Relaxed point defects in GaAlN2 (Pna21)

Each is one defect in a periodic cell, named by the atoms that it adds and removes. Nearby atoms may have rearranged, and its site needn't be the most stable one. Unless it was free, the lattice is the bulk crystal's, which may come from another functional.

One N vacancy (Al16Ga16N31, charge +3), loosely relaxed in r2SCAN+rVV10:
63
Lattice="-5.4357 -6.2724 5.0839 5.4357 -6.2724 5.0839 -5.4357 6.2724 5.0839" pbc="T T T"
Ga -0.454 -0.828 2.553
N -0.424 -3.88 4.431
N -3.141 0.75 4.432
N -3.173 -2.316 4.499
N -0.482 -0.817 4.504
Ga -4.971 -5.495 5.078
Ga 0.482 -5.455 5.098
Ga -2.25 -3.927 5.075
Ga 3.167 -3.909 5.08
Al 0.45 -2.349 5.089
Al -2.268 -0.776 5.079
Ga -4.97 0.796 5.075
Ga -2.3 2.363 5.112
Al -4.993 3.924 5.082
N 0.42 -8.658 7.041
N -2.315 -7.011 6.977
N 3.152 -7.008 6.98
N -4.947 -5.448 7.038
N 0.472 -5.45 7.036
N -2.236 -3.961 7.042
N 3.176 -3.954 7.041
N 0.422 -2.385 6.976
N -2.303 -0.74 6.973
N -4.951 0.83 7.04
N -2.258 2.312 7.048
N -4.998 3.889 6.966
Ga -3.179 -8.622 7.644
Ga 2.313 -8.624 7.584
Ga -0.503 -7.007 7.583
Al -3.169 -5.486 7.648
Al 2.233 -5.508 7.634
Al -0.414 -3.924 7.633
Ga -0.421 -0.776 7.64
Al -3.169 0.79 7.649
Al -5.876 2.395 7.633
Al -6.073 -4.247 7.78
Ga -2.826 -2.344 7.767
Ga -6.077 -0.47 7.767
N -0.439 -10.18 9.506
N -3.138 -5.527 9.525
N -5.859 -3.876 9.544
N -0.426 -3.881 9.514
N -8.578 0.752 9.516
N -3.14 0.753 9.524
N -3.197 -8.586 9.596
Al 0.454 -8.613 9.613
N -0.488 -7.069 9.585
N -8.641 -2.314 9.591
N -3.2 -2.313 9.615
N -5.92 -0.821 9.611
N -0.484 -0.817 9.588
Al -2.276 -7.065 10.164
Ga -4.952 -5.519 10.184
Ga -2.238 -3.955 10.191
Al -4.99 -2.35 10.199
Al -7.746 -0.788 10.189
Al -2.256 -0.75 10.189
N -2.307 -7.025 12.059
N -4.962 -5.453 12.121
N -2.226 -3.964 12.134
Ga -3.196 -8.627 12.736
Al -3.198 -5.461 12.719
Al -5.921 -3.96 12.674

One N vacancy (Al16Ga16N31, charge -3), loosely relaxed in r2SCAN+rVV10:
63
Lattice="-5.4357 -6.2724 5.0839 5.4357 -6.2724 5.0839 -5.4357 6.2724 5.0839" pbc="T T T"
Ga -0.389 -0.588 2.528
N -0.409 -3.897 4.427
N -3.141 0.73 4.437
N -3.226 -2.335 4.503
N -0.528 -0.904 4.631
Ga 0.468 -5.489 5.101
Ga -2.265 -3.943 5.087
Ga 3.219 -3.93 5.089
Al -5.014 -2.375 5.077
Al 0.45 -2.374 5.11
Al -2.292 -0.821 5.118
Ga -4.977 0.78 5.093
Ga -2.263 2.353 5.087
Al -4.998 3.96 5.087
Ga -4.975 -5.427 5.276
N -5.067 -2.321 6.949
N 3.093 -7.073 6.954
N -2.385 -6.93 6.982
N 3.31 -4.008 7.048
N -2.11 -3.928 7.021
N 0.507 -2.415 6.989
N -2.346 -0.766 6.997
N -2.281 2.32 7.045
N -5.032 3.882 6.967
N 0.519 -5.453 7.061
N -4.971 0.842 7.054
Ga -3.217 -8.586 7.626
Ga 2.225 -8.627 7.627
Ga -0.518 -7.021 7.621
Al 2.336 -5.517 7.624
Al -5.607 -4.099 7.603
Al -0.386 -3.913 7.644
Ga -3.236 -2.443 7.62
Ga -5.914 -0.766 7.639
Ga -0.462 -0.795 7.584
Al -3.182 0.779 7.636
Al -5.898 2.38 7.631
Al -3.352 -5.301 7.654
N -0.46 -10.11 9.42
N -8.552 0.748 9.445
N -5.896 -3.857 9.544
N -0.402 -3.878 9.528
N -0.502 -0.848 9.51
N -3.144 0.745 9.52
N -3.199 -8.593 9.593
N -0.479 -7.088 9.573
N -3.071 -5.533 9.576
N -8.634 -2.308 9.594
N -3.217 -2.319 9.593
N -5.931 -0.807 9.606
Ga -4.982 -5.514 10.036
Al -2.258 -7.07 10.176
Ga -2.253 -3.913 10.174
Al -5.009 -2.352 10.164
Al -7.742 -0.751 10.175
Al -2.25 -0.795 10.162
N -5.065 -2.364 12.045
N -2.299 -7.033 12.057
N -4.973 -5.45 12.063
N -2.252 -3.955 12.134
Ga -3.097 -8.671 12.72
Al -3.2 -5.495 12.675
Al -5.907 -3.93 12.66

One N vacancy (Al16Ga16N31, charge +1), loosely relaxed in r2SCAN+rVV10:
63
Lattice="-5.4357 -6.2724 5.0839 5.4357 -6.2724 5.0839 -5.4357 6.2724 5.0839" pbc="T T T"
Ga -0.466 -0.792 2.55
N -0.429 -3.882 4.434
N -3.141 0.756 4.43
N -3.19 -2.309 4.514
N -0.484 -0.816 4.506
Al -4.98 -2.334 4.949
Ga -4.967 -5.5 5.082
Ga 0.461 -5.483 5.082
Ga -2.255 -3.924 5.089
Ga 3.166 -3.912 5.086
Al 0.445 -2.35 5.085
Al -2.268 -0.77 5.087
Ga -4.972 0.804 5.084
Ga -2.269 2.361 5.097
Al -4.994 3.924 5.089
N -2.296 -7.012 6.972
N 3.138 -7.013 6.974
N -4.95 -5.438 7.043
N 0.47 -5.434 7.043
N -2.27 -3.935 7.049
N 3.203 -3.942 7.046
N 0.42 -2.383 6.973
N -2.314 -0.744 6.974
N -4.95 0.812 7.043
N -5.01 3.882 6.978
N -2.23 2.319 7.052
Ga -3.177 -8.62 7.632
Ga 2.268 -8.625 7.617
Ga -0.465 -7.041 7.616
Al -3.163 -5.485 7.635
Al 2.261 -5.485 7.628
Al -0.46 -3.903 7.629
Ga -3.223 -2.332 7.628
Ga -5.861 -0.807 7.627
Ga -0.469 -0.791 7.636
Al -3.163 0.795 7.634
Al -5.888 2.348 7.632
Al -5.927 -3.997 7.678
N -0.422 -10.154 9.54
N -3.14 -5.527 9.521
N -5.856 -3.879 9.528
N -0.43 -3.876 9.515
N -8.574 0.748 9.517
N -3.14 0.756 9.519
N -3.2 -8.583 9.59
N -0.482 -7.08 9.597
N -8.64 -2.312 9.593
N -3.214 -2.31 9.586
N -5.911 -0.83 9.585
N -0.486 -0.818 9.593
Al -2.274 -7.058 10.174
Ga -4.967 -5.499 10.184
Ga -2.26 -3.918 10.166
Al -4.989 -2.349 10.19
Al -7.709 -0.785 10.165
Al -2.274 -0.776 10.168
N -2.265 -7.038 12.063
N -4.949 -5.463 12.141
N -2.237 -3.956 12.127
N -5.013 -2.386 12.077
Ga -3.191 -8.619 12.724
Al -3.149 -5.491 12.715
Al -5.878 -3.927 12.713

One N vacancy (Al16Ga16N31, charge -1), loosely relaxed in r2SCAN+rVV10:
63
Lattice="-5.4357 -6.2724 5.0839 5.4357 -6.2724 5.0839 -5.4357 6.2724 5.0839" pbc="T T T"
Ga -0.359 -0.668 2.681
N -0.423 -3.898 4.445
N -3.144 0.735 4.435
N -3.22 -2.324 4.507
N -0.532 -0.896 4.662
Ga 0.46 -5.502 5.087
Ga -2.269 -3.933 5.093
Ga 3.186 -3.913 5.055
Al -5.01 -2.354 5.073
Al 0.436 -2.383 5.133
Al -2.301 -0.807 5.128
Ga -4.98 0.799 5.09
Ga -2.245 2.346 5.058
Al -4.99 3.964 5.101
Ga -4.901 -5.317 5.191
N -2.337 -7.016 6.947
N 3.181 -7.02 6.996
N 3.225 -3.992 7.018
N -5.022 -2.399 6.973
N 0.43 -2.412 7.018
N -2.309 -0.749 7.013
N -2.249 2.31 7.015
N -5.031 3.892 6.985
N 0.482 -5.456 7.051
N -2.26 -3.985 7.063
N -4.965 0.824 7.051
Al -5.83 -4.034 7.55
Ga -3.206 -8.632 7.618
Ga 2.27 -8.613 7.626
Ga -0.486 -7.051 7.616
Al -3.301 -5.52 7.586
Al 2.287 -5.509 7.628
Al -0.461 -3.936 7.648
Ga -3.185 -2.36 7.637
Ga -5.91 -0.792 7.621
Al -3.173 0.787 7.635
Al -5.897 2.365 7.637
Ga -0.446 -0.763 7.652
N -0.472 -10.078 9.418
N -8.52 0.746 9.444
N -3.149 -5.515 9.496
N -5.838 -3.895 9.472
N -0.421 -3.861 9.528
N -3.143 0.748 9.52
N -3.223 -8.585 9.585
N -0.49 -7.073 9.579
N -8.629 -2.323 9.58
N -3.179 -2.295 9.593
N -5.916 -0.831 9.578
N -0.437 -0.747 9.619
Al -2.285 -7.055 10.145
Ga -4.997 -5.533 10.135
Al -4.977 -2.355 10.141
Al -7.713 -0.78 10.141
Ga -2.262 -3.915 10.162
Al -2.226 -0.762 10.192
N -2.302 -7.034 12.03
N -5.014 -2.366 12.025
N -4.955 -5.441 12.1
N -2.242 -3.953 12.118
Ga -3.159 -8.648 12.71
Al -3.17 -5.488 12.677
Al -5.887 -3.909 12.66

One N vacancy (Al16Ga16N31, charge +2, atomic moments summing to 0.4 μB), loosely relaxed in r2SCAN+rVV10:
63
Lattice="-5.4357 -6.2724 5.0839 5.4357 -6.2724 5.0839 -5.4357 6.2724 5.0839" pbc="T T T"
Ga -0.461 -0.806 2.552
N -0.426 -3.881 4.434
N -3.141 0.752 4.432
N -3.178 -2.313 4.506
N -0.483 -0.817 4.506
Al -4.983 -2.339 4.726
Ga -4.969 -5.5 5.082
Ga 0.47 -5.467 5.091
Ga -2.251 -3.929 5.083
Ga 3.163 -3.911 5.084
Al 0.447 -2.349 5.087
Al -2.266 -0.772 5.083
Ga -4.969 0.802 5.08
Ga -2.283 2.36 5.103
Al -4.993 3.923 5.088
N 0.42 -8.658 7.017
N -2.304 -7.013 6.975
N 3.144 -7.012 6.977
N -4.949 -5.443 7.042
N 0.472 -5.44 7.042
N -2.252 -3.95 7.045
N 3.192 -3.947 7.044
N 0.422 -2.385 6.973
N -2.306 -0.741 6.974
N -4.95 0.822 7.042
N -2.243 2.315 7.049
N -5.006 3.885 6.974
Ga -3.179 -8.623 7.637
Ga 2.289 -8.624 7.596
Ga -0.483 -7.023 7.597
Al -3.166 -5.488 7.641
Al 2.252 -5.495 7.632
Al -0.438 -3.91 7.633
Ga -0.445 -0.787 7.641
Al -3.165 0.794 7.641
Al -5.886 2.369 7.634
Al -5.984 -4.092 7.719
Ga -3.037 -2.34 7.694
Ga -5.963 -0.651 7.695
N -0.434 -10.172 9.521
N -3.14 -5.526 9.523
N -5.858 -3.879 9.54
N -0.428 -3.879 9.516
N -8.578 0.751 9.518
N -3.141 0.753 9.521
N -3.198 -8.585 9.592
N -0.488 -7.071 9.591
N -8.64 -2.313 9.592
N -3.207 -2.312 9.605
N -5.916 -0.825 9.605
N -0.484 -0.818 9.592
Al -2.279 -7.061 10.169
Ga -4.961 -5.51 10.184
Ga -2.248 -3.936 10.178
Al -4.991 -2.351 10.197
Al -7.728 -0.786 10.177
Al -2.264 -0.764 10.178
N -2.288 -7.031 12.061
N -4.955 -5.46 12.131
N -2.234 -3.959 12.13
Ga -3.196 -8.624 12.73
Al -3.171 -5.477 12.719
Al -5.899 -3.945 12.691

One N vacancy (Al16Ga16N31, charge -2, atomic moments summing to 0.5 μB), loosely relaxed in r2SCAN+rVV10:
63
Lattice="-5.4357 -6.2724 5.0839 5.4357 -6.2724 5.0839 -5.4357 6.2724 5.0839" pbc="T T T"
Ga -0.377 -0.633 2.614
N -0.416 -3.898 4.435
N -3.145 0.734 4.435
N -3.223 -2.327 4.503
N -0.53 -0.902 4.646
Ga 0.463 -5.496 5.093
Ga -2.267 -3.936 5.087
Ga 3.205 -3.922 5.074
Al -5.012 -2.365 5.075
Al 0.443 -2.38 5.122
Al -2.297 -0.811 5.122
Ga -4.981 0.789 5.09
Ga -2.255 2.35 5.072
Al -4.995 3.961 5.094
Ga -4.932 -5.374 5.224
N -2.37 -6.962 6.967
N 3.14 -7.046 6.974
N -2.189 -3.952 7.04
N 3.283 -4.005 7.036
N -5.038 -2.364 6.961
N 0.47 -2.415 7.005
N -2.322 -0.751 7.005
N -2.266 2.32 7.03
N -5.034 3.888 6.976
N 0.5 -5.454 7.055
N -4.969 0.831 7.052
Ga -3.213 -8.603 7.623
Ga 2.249 -8.618 7.625
Ga -0.507 -7.033 7.619
Al 2.312 -5.511 7.624
Al -3.355 -5.401 7.616
Al -5.7 -4.087 7.581
Al -0.427 -3.925 7.643
Ga -3.204 -2.389 7.623
Ga -5.909 -0.785 7.631
Ga -0.45 -0.778 7.621
Al -3.177 0.787 7.636
Al -5.898 2.372 7.632
N -0.465 -10.095 9.418
N -8.532 0.748 9.44
N -3.118 -5.527 9.537
N -5.87 -3.879 9.518
N -0.415 -3.87 9.526
N -3.143 0.746 9.521
N -3.211 -8.591 9.59
N -0.487 -7.081 9.577
N -8.632 -2.315 9.587
N -3.2 -2.309 9.588
N -5.924 -0.821 9.593
N -0.468 -0.795 9.568
Ga -4.993 -5.525 10.1
Al -2.275 -7.063 10.159
Ga -2.261 -3.918 10.164
Al -4.994 -2.356 10.153
Al -7.728 -0.763 10.159
Al -2.24 -0.781 10.176
N -2.297 -7.036 12.043
N -5.039 -2.362 12.036
N -4.963 -5.445 12.087
N -2.247 -3.954 12.122
Ga -3.121 -8.664 12.714
Al -3.18 -5.493 12.673
Al -5.898 -3.917 12.66

One Ga vacancy (Al16Ga15N32, charge -3), relaxed in r2SCAN+rVV10:
63
Lattice="-5.4357 -6.2724 5.0839 5.4357 -6.2724 5.0839 -5.4357 6.2724 5.0839" pbc="T T T"
Ga -0.437 -0.742 2.485
N -0.406 -3.863 4.44
N -3.135 0.745 4.426
N -3.202 -2.307 4.508
N -0.5 -0.835 4.502
Ga 0.45 -5.485 5.082
Ga -2.299 -3.961 5.076
Ga 3.234 -3.93 5.072
Al -5.006 -2.389 5.078
Al 0.441 -2.336 5.09
Al -2.267 -0.79 5.086
Ga -4.965 0.783 5.098
Ga -2.26 2.362 5.088
Al -5.002 3.961 5.073
N -2.28 -7.028 6.981
N 3.124 -7.023 6.97
N 0.481 -5.449 7.049
N -5.015 -2.379 6.977
N 0.43 -2.386 6.968
N -2.308 -0.739 6.964
N -2.248 2.306 7.036
N -5.009 3.872 6.97
N -2.224 -3.95 7.055
N 3.192 -3.957 7.05
N -4.96 0.823 7.063
N -4.944 -5.448 7.253
Ga -3.178 -8.627 7.64
Ga 2.259 -8.629 7.634
Ga -0.456 -7.069 7.643
Al -3.188 -5.488 7.611
Al 2.277 -5.488 7.619
Al -5.865 -3.951 7.604
Al -0.442 -3.907 7.633
Ga -3.178 -2.351 7.632
Ga -5.91 -0.789 7.648
Al -3.164 0.783 7.637
Al -5.889 2.36 7.643
Ga -0.449 -0.755 7.7
N -8.398 0.746 9.448
N -0.507 -10.013 9.456
N -3.094 -5.522 9.528
N -5.882 -3.862 9.524
N -0.392 -3.905 9.518
N -0.576 -0.965 9.543
N -3.157 0.744 9.519
N -3.22 -8.569 9.592
N -0.46 -7.07 9.601
N -8.632 -2.315 9.587
N -3.23 -2.33 9.588
N -5.9 -0.839 9.604
Ga -4.968 -5.491 10.108
Al -2.256 -7.062 10.165
Ga -2.235 -3.907 10.16
Al -4.996 -2.363 10.177
Al -7.728 -0.751 10.162
Al -2.249 -0.791 10.155
N -2.292 -7.028 12.042
N -4.949 -5.447 12.091
N -2.228 -3.944 12.112
N -5.004 -2.39 12.051
Ga -3.18 -8.623 12.71
Al -3.172 -5.484 12.745
Al -5.876 -3.934 12.753

One Ga vacancy (Al16Ga15N32, charge -2, atomic moments summing to 0.7 μB), loosely relaxed in r2SCAN+rVV10:
63
Lattice="-5.4357 -6.2724 5.0839 5.4357 -6.2724 5.0839 -5.4357 6.2724 5.0839" pbc="T T T"
Ga -0.438 -0.747 2.5
N -0.409 -3.867 4.438
N -3.138 0.746 4.431
N -3.196 -2.31 4.509
N -0.494 -0.833 4.506
Ga 0.447 -5.485 5.086
Ga -2.286 -3.95 5.085
Ga 3.204 -3.933 5.086
Al -4.983 -2.38 5.094
Al 0.444 -2.34 5.089
Al -2.266 -0.788 5.087
Ga -4.968 0.783 5.097
Ga -2.259 2.36 5.087
Al -4.982 3.951 5.089
N -2.279 -7.027 6.982
N 3.129 -7.022 6.975
N -5.014 -2.383 6.982
N 0.431 -2.385 6.97
N -2.307 -0.742 6.968
N -2.248 2.309 7.038
N -5.009 3.875 6.975
N 0.484 -5.448 7.051
N -2.223 -3.951 7.055
N 3.196 -3.956 7.052
N -4.961 0.822 7.058
N -4.945 -5.452 7.223
Ga -3.177 -8.623 7.637
Ga 2.261 -8.629 7.634
Ga -0.454 -7.064 7.636
Al -3.185 -5.488 7.607
Al 2.277 -5.487 7.626
Al -5.865 -3.949 7.61
Al -0.442 -3.909 7.63
Ga -3.177 -2.355 7.632
Ga -5.908 -0.788 7.645
Al -3.168 0.784 7.632
Al -5.889 2.358 7.64
Ga -0.451 -0.758 7.659
N -0.515 -10.013 9.45
N -3.1 -5.523 9.522
N -5.876 -3.866 9.526
N -0.401 -3.891 9.517
N -0.581 -0.966 9.528
N -3.158 0.747 9.517
N -8.416 0.751 9.459
N -3.21 -8.577 9.592
N -0.464 -7.086 9.595
N -8.628 -2.312 9.589
N -3.219 -2.324 9.589
N -5.903 -0.834 9.601
Ga -4.965 -5.491 10.112
Al -2.26 -7.059 10.167
Ga -2.243 -3.912 10.164
Al -4.994 -2.36 10.176
Al -7.723 -0.758 10.17
Al -2.272 -0.781 10.169
N -2.292 -7.026 12.046
N -4.949 -5.45 12.095
N -2.231 -3.946 12.115
N -5.004 -2.39 12.054
Ga -3.176 -8.621 12.713
Al -3.172 -5.484 12.736
Al -5.879 -3.937 12.72

One Al vacancy (Al15Ga16N32, charge -3), relaxed in r2SCAN+rVV10:
63
Lattice="-5.4357 -6.2724 5.0839 5.4357 -6.2724 5.0839 -5.4357 6.2724 5.0839" pbc="T T T"
Ga -0.476 -0.777 2.556
N -0.399 -3.903 4.433
N -3.011 -2.314 4.442
N -3.136 0.749 4.425
N -0.46 -0.803 4.513
Ga 0.456 -5.504 5.09
Ga -4.992 -5.435 5.08
Ga -2.284 -3.889 5.073
Ga 3.223 -3.911 5.077
Al 0.435 -2.355 5.081
Al -2.282 -0.806 5.076
Ga -4.988 0.729 5.073
Ga -2.27 2.347 5.088
Al -4.987 3.921 5.094
N -2.318 -7.024 6.963
N 3.141 -7.008 6.96
N 0.488 -5.449 7.038
N -2.226 -3.968 7.048
N 0.417 -2.39 6.971
N -2.279 -0.733 6.975
N -4.949 0.832 7.043
N -2.255 2.322 7.033
N -5.022 3.883 6.983
N -4.958 -5.457 7.053
N 3.189 -3.959 7.052
N -5.013 -2.389 7.201
Ga -3.18 -8.623 7.641
Al -3.168 -5.486 7.631
Al 2.267 -5.491 7.623
Al -5.874 -3.9 7.618
Al -0.446 -3.932 7.634
Ga -3.21 -2.351 7.593
Ga -5.882 -0.809 7.587
Ga -0.459 -0.77 7.646
Al -3.165 0.786 7.636
Al -5.889 2.343 7.634
Ga 2.232 -8.629 7.676
Ga -0.456 -7.078 7.682
N -0.522 -10.313 9.444
N -0.586 -6.937 9.53
N -3.174 -5.507 9.515
N -5.89 -3.906 9.533
N -0.401 -3.861 9.514
N -8.578 0.742 9.513
N -3.165 0.728 9.517
N -3.215 -8.583 9.595
N -8.639 -2.311 9.584
N -3.168 -2.316 9.6
N -5.944 -0.804 9.597
N -0.47 -0.844 9.598
Al -4.99 -2.35 10.105
Al -2.257 -7.048 10.159
Ga -4.981 -5.478 10.178
Ga -2.241 -3.923 10.159
Al -7.713 -0.777 10.171
Al -2.263 -0.784 10.166
N -5.018 -2.391 12.013
N -2.313 -7.015 12.056
N -4.946 -5.451 12.122
N -2.231 -3.973 12.112
Ga -3.175 -8.625 12.703
Al -3.166 -5.483 12.713
Al -5.882 -3.909 12.738

One Al vacancy (Al15Ga16N32, charge -2, atomic moments summing to 0.7 μB), loosely relaxed in r2SCAN+rVV10:
63
Lattice="-5.4357 -6.2724 5.0839 5.4357 -6.2724 5.0839 -5.4357 6.2724 5.0839" pbc="T T T"
Ga -0.474 -0.777 2.554
N -0.402 -3.901 4.433
N -3.028 -2.331 4.448
N -3.136 0.743 4.428
N -0.471 -0.807 4.512
Ga 0.46 -5.499 5.093
Ga -4.971 -5.448 5.091
Ga -2.272 -3.904 5.082
Ga 3.194 -3.901 5.089
Al 0.429 -2.354 5.086
Al -2.286 -0.808 5.083
Ga -4.973 0.736 5.088
Ga -2.268 2.346 5.084
Al -4.984 3.92 5.096
N -2.313 -7.023 6.966
N 3.141 -7.012 6.963
N 0.488 -5.452 7.044
N 0.418 -2.391 6.976
N -2.28 -0.736 6.976
N -4.949 0.832 7.048
N -2.251 2.321 7.035
N -5.022 3.885 6.983
N -4.959 -5.451 7.053
N -2.226 -3.967 7.051
N 3.193 -3.959 7.053
N -5.013 -2.377 7.164
Ga -3.182 -8.622 7.636
Al -3.167 -5.484 7.63
Al 2.27 -5.493 7.626
Al -5.874 -3.898 7.616
Al -0.446 -3.932 7.633
Ga -3.206 -2.351 7.59
Ga -5.885 -0.8 7.597
Ga -0.458 -0.773 7.638
Al -3.163 0.784 7.633
Al -5.89 2.347 7.633
Ga 2.235 -8.631 7.666
Ga -0.456 -7.079 7.654
N -0.526 -10.311 9.438
N -0.593 -6.946 9.528
N -3.167 -5.51 9.515
N -5.882 -3.899 9.529
N -0.407 -3.874 9.518
N -8.575 0.742 9.514
N -3.151 0.739 9.517
N -3.221 -8.584 9.593
N -8.637 -2.313 9.587
N -3.171 -2.313 9.591
N -5.936 -0.803 9.597
N -0.468 -0.832 9.595
Al -4.985 -2.347 10.11
Al -2.284 -7.055 10.174
Ga -4.981 -5.482 10.174
Ga -2.248 -3.918 10.164
Al -7.71 -0.78 10.171
Al -2.263 -0.784 10.167
N -5.013 -2.389 12.016
N -2.312 -7.016 12.062
N -4.949 -5.449 12.125
N -2.233 -3.969 12.116
Ga -3.176 -8.625 12.709
Al -3.166 -5.482 12.713
Al -5.882 -3.905 12.705

One interstitial N atom (Al16Ga16N33, charge +1, atomic moments summing to 1.5 μB), loosely relaxed in r2SCAN+rVV10:
65
Lattice="-5.4357 -6.2724 5.0839 5.4357 -6.2724 5.0839 -5.4357 6.2724 5.0839" pbc="T T T"
Ga -0.525 -0.777 2.495
N -0.46 -3.891 4.388
N -3.165 0.747 4.414
N -3.222 -2.32 4.509
N -0.515 -0.826 4.47
Al 0.498 -2.351 4.747
Ga -4.982 -5.471 5.1
Ga 0.425 -5.473 5.081
Ga -2.284 -3.922 5.074
Ga 3.178 -3.919 5.053
Al -5.009 -2.356 5.078
Al -2.3 -0.788 5.073
Ga -4.982 0.756 5.097
Ga -2.27 2.328 5.07
Al -5.037 3.916 5.057
N 0.905 -2.404 6.59
N -2.304 -7.012 6.938
N 3.074 -7.024 6.979
N -4.986 -5.478 7.04
N 0.438 -5.432 7.045
N -2.351 -4.005 7.033
N 3.24 -3.999 7.018
N -5.046 -2.392 6.964
N -2.405 -0.714 6.961
N -4.988 0.837 7.035
N -2.244 2.297 7.013
N -5.041 3.881 6.964
N -0.16 -2.365 7.325
Ga -3.161 -8.629 7.53
Ga 2.215 -8.629 7.641
Ga -0.479 -7.078 7.612
Al -3.231 -5.537 7.624
Al 2.236 -5.477 7.621
Al -5.862 -3.946 7.622
Ga -3.221 -2.36 7.618
Ga -5.872 -0.765 7.625
Al -3.233 0.822 7.626
Al -5.943 2.341 7.578
Al -0.659 -4.119 7.751
Ga -0.681 -0.549 7.754
N -0.427 -10.161 9.494
N -3.13 -8.586 9.457
N -3.175 -5.543 9.511
N -5.875 -3.891 9.505
N -8.603 0.741 9.498
N -3.177 0.759 9.512
N -0.484 -7.097 9.565
N -0.481 -3.927 9.58
N -8.664 -2.319 9.561
N -3.225 -2.315 9.574
N -5.936 -0.819 9.576
N -0.538 -0.787 9.65
Al -2.267 -7.061 10.135
Ga -5.007 -5.51 10.159
Ga -2.331 -3.927 10.194
Al -5.014 -2.352 10.153
Al -7.724 -0.771 10.15
Al -2.339 -0.78 10.193
N -2.259 -6.99 12.029
N -5.035 -2.387 12.035
N -4.991 -5.461 12.123
N -2.299 -3.958 12.131
Ga -2.91 -8.627 12.747
Al -3.195 -5.502 12.705
Al -5.898 -3.9 12.694

One interstitial N atom (Al16Ga16N33, charge +3), loosely relaxed in r2SCAN+rVV10:
65
Lattice="-5.4357 -6.2724 5.0839 5.4357 -6.2724 5.0839 -5.4357 6.2724 5.0839" pbc="T T T"
Ga -0.454 -0.837 2.55
N -0.421 -3.887 4.433
N -3.132 -2.316 4.413
N -3.153 0.744 4.44
N -0.477 -0.819 4.504
Ga -4.986 -5.494 5.096
Ga 0.484 -5.451 5.115
Ga -2.247 -3.922 5.063
Ga 3.167 -3.916 5.079
Al 0.443 -2.352 5.094
Al -2.262 -0.783 5.061
Ga -4.985 0.785 5.086
Ga -2.325 2.36 5.132
Al -5.007 3.921 5.086
N -4.718 -2.382 6.616
N -2.339 -7.016 6.989
N 3.152 -7.003 6.971
N 0.456 -5.46 7.045
N -2.236 -3.969 7.041
N 0.407 -2.39 6.982
N -2.302 -0.74 6.962
N -5.005 3.886 6.968
N 0.415 -8.661 7.052
N -4.977 -5.456 7.06
N 3.133 -3.987 7.05
N -4.975 0.828 7.056
N -2.278 2.308 7.058
N -5.599 -2.404 7.343
Ga 2.33 -8.63 7.549
Ga -0.525 -7.015 7.581
Al 2.205 -5.534 7.641
Al -0.421 -3.936 7.638
Ga -0.427 -0.775 7.647
Al -5.873 2.399 7.633
Ga -3.196 -8.627 7.658
Al -3.191 -5.488 7.653
Al -3.186 0.783 7.653
Al -6.135 -4.301 7.835
Ga -2.792 -2.347 7.779
Ga -6.146 -0.395 7.829
N -0.437 -10.177 9.498
N -3.144 -5.527 9.528
N -0.432 -3.889 9.517
N -3.148 0.749 9.526
N -8.591 0.754 9.526
N -3.202 -8.592 9.61
Al 0.491 -8.617 9.606
N -0.49 -7.081 9.574
N -5.878 -3.904 9.595
N -8.652 -2.317 9.595
N -3.211 -2.317 9.613
N -0.492 -0.817 9.589
N -5.94 -0.809 9.653
Al -2.28 -7.063 10.16
Ga -4.95 -5.533 10.202
Ga -2.245 -3.958 10.191
Al -5 -2.357 10.221
Al -7.768 -0.79 10.209
Al -2.267 -0.757 10.187
N -2.342 -7.01 12.062
N -4.978 -5.456 12.132
N -2.223 -3.982 12.126
Ga -3.218 -8.632 12.741
Al -3.224 -5.45 12.729
Al -5.937 -3.96 12.675

One interstitial N atom (Al16Ga16N33, charge -1), relaxed in r2SCAN+rVV10:
65
Lattice="-5.4357 -6.2724 5.0839 5.4357 -6.2724 5.0839 -5.4357 6.2724 5.0839" pbc="T T T"
Ga -0.393 -0.758 2.538
Ga 2.133 -2.505 2.618
N -0.422 -3.898 4.459
N -3.173 -2.296 4.509
N -0.451 -0.816 4.506
N -3.1 0.765 4.453
Ga -4.948 -5.474 5.12
Ga 0.465 -5.508 5.121
Ga -2.255 -3.921 5.13
Ga 3.212 -3.925 5.115
Al 0.444 -2.357 5.108
Al -4.955 -2.348 5.106
Al -2.239 -0.772 5.094
Ga -4.94 0.812 5.105
Ga -2.235 2.388 5.099
Al -4.952 3.932 5.108
N -1.726 -6.41 6.844
N -3.042 -7.184 6.851
N 3.18 -7.001 6.996
N 0.418 -2.369 6.983
N -4.995 -2.347 6.982
N -2.273 -0.709 6.978
N -5.121 3.817 6.985
N -4.997 -5.353 7.062
N 0.635 -5.362 7.06
N 3.247 -3.908 7.058
N -2.259 -3.831 7.075
N -4.939 0.832 7.061
N -2.218 2.302 7.062
Ga 2.313 -8.624 7.638
Al -3.156 -5.446 7.599
Al -0.45 -3.923 7.624
Ga -5.901 -0.768 7.623
Ga -0.449 -0.769 7.645
Al -3.151 0.785 7.645
Ga -0.225 -6.999 7.698
Al 2.368 -5.44 7.652
Al -5.867 -3.852 7.657
Ga -3.175 -2.283 7.653
Al -5.929 2.313 7.656
N -0.403 -10.136 9.518
N -3.12 -5.518 9.498
N -5.832 -3.862 9.544
N -0.401 -3.877 9.513
N -8.611 -2.319 9.548
N -8.579 0.78 9.493
N -3.118 0.751 9.527
N -3.194 -8.612 9.633
N -0.437 -7.086 9.625
N -3.178 -2.29 9.615
N -5.898 -0.832 9.554
N -0.456 -0.808 9.607
Al -2.255 -7.052 10.146
Ga -4.948 -5.481 10.166
Ga -2.234 -3.913 10.158
Al -4.968 -2.327 10.184
Al -2.242 -0.771 10.197
Al -7.709 -0.747 10.207
N -2.296 -7.001 12.037
N -4.956 -5.438 12.126
N -2.252 -3.975 12.119
N -4.963 -2.384 12.073
Ga -3.18 -8.613 12.701
Al -3.177 -5.485 12.709
Al -5.865 -3.902 12.722
